Relaxed point defects in K4MgBr6 (R-3c)

Each is one defect in a periodic cell, named by the atoms that it adds and removes. Nearby atoms may have rearranged, and its site needn't be the most stable one. Unless it was free, the lattice is the bulk crystal's, which may come from another functional.

Ba in place of one K atom (BaBr36K23Mg6, charge +1), relaxed in r2SCAN+rVV10:
66
Lattice="6.2448 10.8162 0 12.4895 0 0 0 0 -15.4519" pbc="T T T"
Br 11.103 5.508 -14.418
Br 14.676 6.904 -14.408
Br 11.707 9.295 -14.406
K 14.019 3.627 -14.189
K 6.242 3.656 -14.203
K 8.563 7.629 -14.208
K 14.888 10.342 -14.217
Br 11.121 1.725 -13.908
Br 5.458 8.766 -13.908
Br 2.233 0.343 -13.827
Mg 12.509 7.168 -12.895
Br 7.551 1.848 -11.888
Br 4.052 3.239 -11.855
Br 7.046 5.653 -11.864
Ba 4.702 0.003 -11.594
K 12.443 0.002 -11.593
K 10.15 4.034 -11.602
K 16.394 6.788 -11.579
Br 13.29 5.171 -11.321
Br 10.305 7.589 -11.33
Br 13.802 8.976 -11.3
Mg 6.264 3.655 -10.289
Br 8.474 10.479 -9.362
Br 11.701 2.053 -9.278
Br 17.363 9.096 -9.277
K 8.642 0.478 -8.965
K 2.315 3.192 -8.978
K 7.775 7.191 -8.994
K 12.491 7.171 -8.982
Br 5.463 1.525 -8.779
Br 8.43 3.915 -8.776
Br 4.858 5.312 -8.765
Mg 12.467 0.011 -7.7
Br 13.888 5.495 -6.69
Br 10.307 6.849 -6.703
Br 13.277 9.268 -6.715
K 6.251 3.609 -6.438
K 10.959 3.604 -6.415
K 16.384 7.69 -6.416
K 10.126 10.319 -6.404
Br 10.321 0.341 -6.153
Br 1.398 1.707 -6.201
Br 7.055 8.775 -6.204
Mg 12.492 7.21 -5.138
Br 4.855 1.897 -4.142
Br 8.424 3.257 -4.136
Br 5.458 5.672 -4.142
K 0.034 0.002 -3.866
K 7.773 0 -3.864
K 2.362 4.088 -3.864
K 8.606 6.729 -3.87
Br 11.706 5.145 -3.589
Br 14.67 7.561 -3.594
Br 11.101 8.919 -3.586
Mg 6.246 3.609 -2.593
Br 16.564 10.479 -1.576
Br 13.298 2.046 -1.527
Br 7.641 9.113 -1.532
K 3.883 0.5 -1.328
K 10.139 3.132 -1.316
K 4.714 7.218 -1.32
K 12.498 7.207 -1.293
Br 7.034 1.554 -1.013
Br 4.062 3.972 -1.028
Br 7.645 5.326 -1.042
Mg 18.712 10.809 -0.033
